Relaxed structures from a DFT study of the aqueous equilibrium [In(NO3)(H2O)5]²⁺ + NO3⁻ ⇌ [In(NO3)2(H2O)4]⁺ + H2O; ligand, in any protonation state: nitrate

They can include metastable forms and fragments. Learned potentials proposed many of the starting structures.

A dissolved species (8 H, 1 In, 2 N and 10 O atoms, charge +1, singlet), relaxed in B3LYP-D4 in a continuum of water:
21
pbc="F F F"
In 0.19 0.008 0.166
O -1.863 -0.902 -0.027
N -2.728 -0.647 -0.948
O -3.725 -1.358 -1.015
O -2.528 0.305 -1.721
O 2.469 -0.181 0.181
N 2.758 1.017 0.527
O 3.91 1.38 0.655
O 1.77 1.776 0.723
O -1.003 1.889 0.131
O 0.415 0.29 -2.004
O 0.543 -2.199 0.063
O -0.076 -0.106 2.338
H 0.469 0.524 2.843
H -1.671 1.842 -0.583
H 1.26 -2.544 0.623
H -0.459 0.356 -2.435
H 0.897 -0.422 -2.461
H -0.485 2.696 -0.033
H 0.099 -0.984 2.722
H -0.241 -2.742 0.254

A dissolved species (6 H, 1 In, 2 N and 9 O atoms, charge +1, singlet), relaxed in B3LYP-D4 in a continuum of water:
18
pbc="F F F"
In -0.036 0.028 0.004
O -1.454 0.85 1.632
N -1.164 2.071 1.404
O -1.667 2.985 2.016
O -0.3 2.255 0.483
O 1.263 -1.293 -1.372
N 1.866 -0.308 -1.913
O 1.516 0.84 -1.484
O 2.707 -0.453 -2.772
O -1.592 0.307 -1.515
O 1.547 -0.117 1.515
O -0.991 -1.889 0.506
H 1.226 -0.148 2.435
H -0.409 -2.667 0.43
H -1.328 0.877 -2.26
H -1.928 -0.519 -1.909
H -1.388 -1.931 1.395
H 2.131 -0.89 1.405

A dissolved species (8 H, 1 In, 2 N and 10 O atoms, charge +1, singlet), relaxed in B3LYP-D4 in a continuum of water:
21
pbc="F F F"
In 0.106 0.283 0.134
O 0.563 -1.927 0.201
N 0.094 -2.825 -0.594
O 0.231 -4.003 -0.28
O -0.467 -2.472 -1.645
O 0.189 2.489 -0.771
N -0.358 3.016 0.242
O -0.572 4.209 0.328
O -0.671 2.204 1.174
O 0.884 0.003 -1.941
O -0.368 -0.362 2.225
O -1.921 -0.002 -0.654
O 2.126 0.725 0.861
H 0.5 -0.817 -2.315
H 0.668 0.716 -2.567
H -0.562 -1.312 2.31
H -1.096 0.107 2.668
H -1.984 -0.83 -1.17
H -2.615 -0.049 0.027
H 2.82 0.693 0.179
H 2.433 0.155 1.589

A dissolved species (8 H, 1 In, 2 N and 10 O atoms, charge +1, singlet), relaxed in B3LYP-D4 in a continuum of water:
21
pbc="F F F"
In 0.034 0.07 0.007
O -2.022 -0.68 0.123
N -2.984 -0.284 -0.654
O -4.075 -0.824 -0.518
O -2.765 0.605 -1.483
O 2.083 0.821 -0.057
N 3.041 0.369 0.695
O 4.147 0.878 0.562
O 2.801 -0.538 1.498
O -0.648 2.165 -0.08
O 0.106 0.046 -2.203
O 0.687 -2.042 0.008
O -0.026 0.195 2.209
H 0.763 -0.206 2.62
H -1.412 2.271 -0.678
H 1.434 -2.187 0.619
H 0.379 -0.806 -2.587
H -0.766 0.252 -2.591
H 0.024 2.806 -0.374
H -0.799 -0.232 2.619
H -0.004 -2.678 0.263

A dissolved species (8 H, 1 In, 2 N and 10 O atoms, charge +1, singlet), relaxed in B3LYP-D4 in a continuum of water:
21
pbc="F F F"
In 0 0.028 -0.007
O 1.699 -0.61 1.203
N 2.246 0.119 2.129
O 1.807 1.254 2.342
O 3.182 -0.369 2.749
O -0.817 -1.979 0.308
N -1.443 -2.669 -0.595
O -1.777 -3.81 -0.301
O -1.673 -2.158 -1.697
O -1.105 0.681 1.787
O 0.885 2.021 -0.372
O -1.728 0.659 -1.224
O 1.106 -0.722 -1.77
H -1.898 1.216 1.604
H -0.546 1.21 2.387
H 1.273 2.388 0.445
H 0.256 2.687 -0.701
H -1.541 1.381 -1.85
H -2.032 -0.103 -1.757
H 1.574 -0.036 -2.278
H 0.531 -1.189 -2.404

A dissolved species (10 H, 1 In, 2 N and 11 O atoms, charge +1, singlet), relaxed in B3LYP-D4 in a continuum of water:
24
pbc="F F F"
In 0.021 -0.01 -0.157
O 1.576 1.367 0.493
N 2.805 1.221 0.098
O 3.635 2.005 0.544
O 3.078 0.318 -0.696
O -0.689 0.392 2.076
N -1.778 0.089 2.663
O -2.674 -0.521 2.038
O -1.926 0.407 3.842
O 0.283 1.024 -2.199
O -1.759 -1.263 -0.358
O -1.372 1.788 -0.204
O 0.968 -1.639 -1.457
O 1.062 -1.494 1.215
H 0.734 -1.453 2.13
H -0.289 0.657 -2.896
H -2.266 1.632 0.145
H 1.912 -1.422 -1.568
H -2.317 -1.039 -1.123
H 0.987 -2.422 0.938
H 1.191 0.93 -2.536
H -1.49 2.177 -1.087
H -2.294 -1.072 0.459
H 0.602 -1.67 -2.358

A dissolved species (8 H, 1 In, 2 N and 10 O atoms, charge +1, singlet), relaxed in B3LYP-D4 in a continuum of water:
21
pbc="F F F"
In 0.024 0.035 0.049
O -0.825 -0.621 -1.868
N -0.691 -0.015 -3.006
O -1.124 -0.583 -4.002
O -0.144 1.093 -3.046
O 0.203 -2.098 0.468
N -0.088 -2.638 1.613
O -0.482 -1.92 2.536
O 0.048 -3.852 1.713
O -2.019 0.098 0.88
O -0.217 2.162 -0.459
O 2.029 -0.097 -0.876
O 1.006 0.619 1.936
H 0.699 0.069 2.681
H -2.358 0.994 1.05
H -0.146 2.233 -1.435
H 2.092 0.351 -1.739
H 0.859 1.545 2.2
H -2.085 -0.386 1.724
H 2.756 0.259 -0.333
H 0.462 2.752 -0.085

A dissolved species (10 H, 1 In, 2 N and 11 O atoms, charge +1, singlet), relaxed in B3LYP-D4 in a continuum of water:
24
pbc="F F F"
In -0.044 -0.249 -0.201
O 2.231 0.059 -0.034
N 2.858 1.177 -0.019
O 3.992 1.206 0.452
O 2.313 2.194 -0.489
O 0.5 0.776 1.805
N -0.151 0.812 2.906
O -1.03 -0.045 3.131
O 0.121 1.689 3.721
O -0.675 -1.829 1.179
O 0.158 1.254 -1.806
O -1.815 1.103 0.27
O -1.639 -1.168 -1.579
O 1.007 -1.95 -1.239
H -0.956 -1.37 2.012
H -1.428 -2.364 0.871
H 0.947 1.795 -1.549
H 0.364 0.865 -2.675
H -2.421 0.745 0.941
H -2.366 1.286 -0.51
H -2.526 -1.186 -1.182
H -1.743 -0.693 -2.422
H 0.462 -2.397 -1.909
H 1.842 -1.71 -1.675

A dissolved species with 12 outer waters (32 H, 1 In, 2 N and 22 O atoms, charge +1, singlet), relaxed in B3LYP-D4 in a continuum of water:
57
pbc="F F F"
In 0.154 0.357 0.629
O 0.944 -1.437 1.901
N 0.985 -2.673 1.607
O 0.583 -3.497 2.434
O 1.444 -3.029 0.504
O 0.028 1.831 -1.147
N -0.749 2.75 -0.706
O -1.043 3.705 -1.404
O -1.173 2.594 0.463
O 1.513 -0.643 -0.796
O -0.799 0.54 2.619
O -1.644 -0.489 -0.131
O 1.713 1.676 1.302
H 1.63 -1.577 -0.502
H 1.238 -0.673 -1.769
H -0.948 -0.353 3.035
H -1.707 0.96 2.623
H -1.606 -1.068 -0.951
H -2.293 -0.87 0.542
H 2.575 1.518 0.802
H 1.858 1.627 2.288
O -3.353 1.325 2.718
H -3.597 2.137 2.203
H -3.674 1.474 3.62
O -1.504 -1.909 -2.335
H -1.017 -2.763 -2.159
H -2.354 -2.155 -2.73
O 3.717 1.069 -0.274
H 3.167 0.325 -0.591
H 3.731 1.698 -1.038
O 0.023 -4.067 -1.84
H 0.761 -3.872 -2.468
H 0.4 -3.884 -0.961
O 0.813 -0.777 -3.309
H 0.874 0.15 -3.636
H -0.136 -1.004 -3.197
O 1.571 1.413 3.943
H 1.545 2.239 4.451
H 0.634 1.186 3.77
O 1.241 1.922 -3.651
H 0.71 2.066 -2.838
H 0.848 2.495 -4.327
O 3.626 2.758 -2.449
H 4.375 2.652 -3.054
H 2.836 2.48 -2.968
O -3.344 -1.286 1.698
H -3.538 -0.383 2.036
H -2.765 -1.662 2.396
O 1.95 -3.276 -3.663
H 2.857 -3.29 -3.321
H 1.681 -2.33 -3.638
O -1.444 -1.883 3.671
H -1.649 -1.985 4.613
H -0.751 -2.543 3.468
O -3.728 3.554 1.217
H -4.359 3.458 0.487
H -2.848 3.416 0.811

A dissolved species with 12 outer waters (32 H, 1 In, 2 N and 22 O atoms, charge +1, singlet), relaxed in B3LYP-D4 in a continuum of water:
57
pbc="F F F"
In -0.003 -0.264 -0.99
O -2.141 0.356 -0.659
N -3.13 0.484 -1.452
O -4.217 0.816 -0.953
O -3.003 0.283 -2.664
O 2.715 0.28 -2.677
N 3.022 -0.458 -1.747
O 4.189 -0.729 -1.454
O 2.089 -0.992 -1.023
O 0.544 1.84 -1.177
O -0.344 -0.382 -3.157
O -0.533 -2.366 -0.834
O -0.023 0.08 1.167
H 0.875 0.159 1.606
H -0.032 2.346 -0.539
H -0.231 -2.792 0.035
H -0.153 -1.319 -3.459
H -1.304 -0.227 -3.286
H 1.469 1.977 -0.808
H -0.603 -0.523 1.716
H -1.529 -2.518 -0.887
O 0.304 -2.928 -3.487
H -0.292 -3.513 -3.98
H 0.068 -3.052 -2.544
O -3.504 3.109 0.768
H -3.946 3.114 1.631
H -3.851 2.318 0.313
O 5.254 2.02 -1.097
H 5.19 1.068 -1.298
H 6.019 2.096 -0.506
O 1.535 4.382 1.226
H 0.665 3.922 1.221
H 1.704 4.596 2.156
O 2.404 0.449 2.143
H 2.668 1.107 1.444
H 2.466 0.914 2.991
O -4.044 -1.284 1.209
H -4.859 -1.54 1.668
H -4.24 -0.427 0.788
O 2.694 -2.249 1.466
H 2.675 -1.363 1.888
H 2.645 -2.019 0.518
O -1.643 -1.506 2.537
H -2.537 -1.42 2.123
H -1.758 -1.284 3.474
O -3.127 -2.751 -0.955
H -3.524 -2.309 -0.168
H -3.363 -3.687 -0.871
O 2.807 2.215 0.14
H 2.569 3.088 0.534
H 3.702 2.278 -0.272
O -0.772 2.844 0.939
H -1.752 2.971 0.897
H -0.641 1.935 1.276
O 0.179 -3.366 1.472
H -0.43 -2.812 2.006
H 1.078 -2.968 1.591

A dissolved species (10 H, 1 In, 1 N and 8 O atoms, charge +2, singlet), relaxed in B3LYP-D4 in a continuum of water:
20
pbc="F F F"
In 0.23 -0.067 -0.016
O -2.977 -0.581 0.599
N -2.465 -0.068 1.602
O -3.118 0.275 2.579
O -1.184 0.117 1.648
O -1.015 -1.511 -1.08
O 1.752 -0.141 -1.608
O 1.21 -1.741 1.017
O -0.747 1.616 -1.049
O 1.499 1.263 1.188
H -1.926 -1.386 -0.73
H -1.058 -1.394 -2.046
H 1.929 0.716 -2.037
H 2.618 -0.491 -1.332
H 1.314 -2.558 0.498
H 2.086 -1.538 1.39
H -0.194 2.41 -1.163
H -1.101 1.403 -1.931
H 2.123 1.814 0.682
H 1.026 1.865 1.79

A dissolved species (12 H, 1 In, 1 N and 9 O atoms, charge +2, singlet), relaxed in B3LYP-D4 in a continuum of water:
23
pbc="F F F"
In 0.016 -0.082 0.158
O -0.214 1.024 -2.7
N 1.006 0.923 -2.544
O 1.453 0.428 -1.431
O 1.83 1.264 -3.387
O -0.543 -1.727 -1.317
O -0.805 -0.529 2.171
O 1.715 0.708 1.495
O 1.405 -1.834 0.586
O -2.216 0.22 -0.227
O -0.397 2.15 0.245
H -1.045 -1.397 -2.083
H -1.079 -2.446 -0.94
H -0.269 -1.149 2.698
H -1.713 -0.881 2.177
H 1.429 1.337 2.179
H 2.418 1.162 0.999
H 1.006 -2.72 0.564
H 1.862 -1.765 1.441
H -2.673 0.747 0.451
H -2.725 -0.605 -0.308
H 0.411 2.688 0.306
H -0.874 2.484 -0.534

A dissolved species (8 H, 1 In, 1 N and 7 O atoms, charge +2, singlet), relaxed in B3LYP-D4 in a continuum of water:
17
pbc="F F F"
In -0.023 0.012 -0.013
O 0.353 -0.356 2.203
N -0.529 -1.277 2.29
O -0.768 -1.855 3.322
O -1.143 -1.539 1.197
O 1.475 -1.503 -0.514
O -1.572 1.471 0.487
O -0.902 -0.345 -1.962
O 1.373 1.656 -0.221
H -0.321 -0.801 -2.599
H 2.248 1.418 -0.58
H 1.947 -1.877 0.252
H -1.622 2.251 -0.095
H 1.058 2.419 -0.74
H -2.475 1.108 0.538
H 2.159 -1.221 -1.148
H -1.257 0.44 -2.418

A dissolved species (12 H, 1 In, 1 N and 9 O atoms, charge +2, singlet), relaxed in B3LYP-D4 in a continuum of water:
23
pbc="F F F"
In -0.012 -0.119 -0.092
O -0.545 1.989 1.995
N -0.115 1.058 2.68
O 0.217 -0.048 2.085
O 0.018 1.112 3.897
O -2.216 -0.187 0.519
O 1.587 1.506 -0.101
O 1.998 -1.258 0.061
O -0.482 -2.331 0.145
O 0.297 -0.614 -2.235
O -1.112 1.577 -1.135
H 2.473 -1.071 0.889
H 1.26 2.409 -0.252
H -2.437 -0.889 1.155
H -0.569 2.068 -1.775
H 0.243 -2.901 -0.163
H 0.486 -1.554 -2.403
H 2.629 -1.052 -0.651
H -1.438 2.241 -0.503
H -0.438 -0.377 -2.829
H 2.286 1.363 -0.762
H -1.283 -2.638 -0.312
H -2.847 -0.283 -0.214

A dissolved species (10 H, 1 In, 1 N and 8 O atoms, charge +2, singlet), relaxed in B3LYP-D4 in a continuum of water:
20
pbc="F F F"
In -0.051 0.054 -0.019
O -2.331 0.051 0.353
N -2.661 -0.628 -0.676
O -1.698 -0.992 -1.413
O -3.818 -0.899 -0.922
O 0.047 -1.747 1.223
O -0.341 1.387 1.752
O -0.313 1.785 -1.336
O 2.041 0.73 0.462
O 1.076 -1.008 -1.622
H -0.066 -1.592 2.179
H 0.863 -2.271 1.125
H 0.456 1.532 2.291
H -1.049 1.138 2.371
H -0.216 2.649 -0.896
H 0.274 1.806 -2.113
H 2.561 1.008 -0.313
H 2.585 0.066 0.922
H 0.654 -1.811 -1.974
H 1.988 -1.258 -1.392
